Relaxed structures: Al0.4375Ga0.5625As/GaAs0.75P0.25 on GaAs(001)

Each layer is strained to the substrate's lattice, and an alloy is one quasirandom cell.

A superlattice of the two layers (Al10As42Ga38P6), relaxed in r2SCAN:
96
Lattice="7.9917 0 0 0 7.9917 0 0 0 33.6273" pbc="T T T"
Al 0.004 4.002 0.742
Ga 3.996 4.041 0.708
Ga 4.007 7.944 0.694
Al 7.984 7.985 0.724
As 2.008 4.002 2.137
As 5.987 4.004 2.135
As 2.006 7.984 2.116
As 5.988 7.982 2.134
Al 2.011 1.994 3.534
Ga 5.981 1.998 3.543
Ga 2.001 5.996 3.551
Ga 5.99 5.992 3.557
As 0.004 1.993 4.944
As 3.993 1.996 4.964
As 0.001 5.998 4.964
As 3.995 5.995 4.968
Ga 3.998 0 6.379
Al 7.991 0.004 6.374
Ga -0.001 3.993 6.366
Ga 3.997 3.996 6.375
As 1.995 0.002 7.791
As 5.997 0.002 7.792
As 1.998 3.994 7.791
As 5.995 3.992 7.792
Al 1.998 1.997 9.206
Al 5.993 1.995 9.212
Al 1.996 5.995 9.199
Ga 5.991 5.994 9.207
As 0.002 1.996 10.622
As 3.994 1.998 10.621
As 0.003 5.996 10.621
As 3.991 5.995 10.622
Ga 3.995 0 12.047
Ga 3.999 3.997 12.04
Al 7.991 3.997 12.03
Al 0.004 7.991 12.038
As 1.993 3.994 13.447
As 1.994 0.004 13.469
As 5.999 0.003 13.453
As 5.999 3.994 13.45
Al 1.997 2.011 14.878
Ga 5.995 1.999 14.875
Ga 2 5.983 14.872
Ga 5.99 5.994 14.864
As 3.998 2.01 16.282
As 7.989 2.011 16.301
As 4 5.986 16.28
As 7.985 5.985 16.28
Ga 3.995 0.002 17.673
Ga 4.038 3.998 17.711
Ga 7.947 4.009 17.729
Ga 0 7.982 17.687
As 2.006 4.007 19.096
P 5.983 4.008 19.078
As 2.006 7.982 19.097
As 5.986 7.983 19.077
Ga 5.99 2.045 20.421
Ga 2 2 20.488
Ga 2.048 5.991 20.53
Ga 5.949 5.951 20.462
As 4.02 2.004 21.862
As 7.966 2.006 21.859
P 4.024 5.986 21.864
As 7.97 5.986 21.858
Ga 4.045 4.039 23.234
Ga 4.052 7.947 23.226
Ga 7.942 3.998 23.272
Ga 7.936 7.989 23.258
As 2.006 4.003 24.608
P 5.986 4.002 24.61
As 2.004 7.985 24.608
P 5.987 7.984 24.609
Ga 5.988 1.997 25.924
Ga 5.994 5.994 25.932
Ga 2.005 2.005 26.01
Ga 1.997 5.987 26.022
As 4.022 2.005 27.381
As 7.966 2.006 27.385
As 4.022 5.987 27.382
As 7.965 5.985 27.384
Ga 4.01 0 28.772
Ga 4.052 3.995 28.805
Ga 7.935 4.003 28.821
Ga 7.978 7.985 28.781
As 2.007 4.002 30.167
P 5.984 4.003 30.191
As 2.006 7.983 30.171
As 5.986 7.984 30.196
Ga 5.991 2.045 31.537
Ga 1.999 2 31.562
Ga 5.945 5.947 31.575
Ga 2.047 5.989 31.599
As 4.001 2.005 32.96
As 7.985 2.006 32.962
P 4.002 5.984 32.957
As 7.985 5.984 32.954
